Relaxed surfaces of UO2F2 (R-3m)

Miller indices refer to the conventional cell with roughly a = 4.2 Å, c = 15.4 Å. A slab's termination, or an adsorbate's site, needn't be the most stable one. Unless it was free, the lattice is the bulk crystal's, which may come from another functional.

A (0001) slab (8 F, 8 O and 4 U atoms), relaxed in r2SCAN+rVV10 with the first 8 atoms held:
20
Lattice="4.2056 0 0 -2.1028 3.6422 0 0 0 33.9877" pbc="T T F"
F 2.103 1.214 14.429
F 0 0 14.52
U 0 2.428 14.475
O 0 2.428 16.201
O 2.103 1.214 17.787
F 0 0 19.468
U 2.103 1.214 19.513
F 0 2.428 19.558
O 0 0 7.71
F 0 2.428 9.436
U 0 0 9.457
F 2.103 1.214 9.484
O 0 0 11.205
O 0 2.428 12.728
O 2.103 1.214 21.26
O 0 0 22.782
U 0 0 24.53
F 0 2.428 24.503
F 2.103 1.214 24.552
O 0 0 26.278
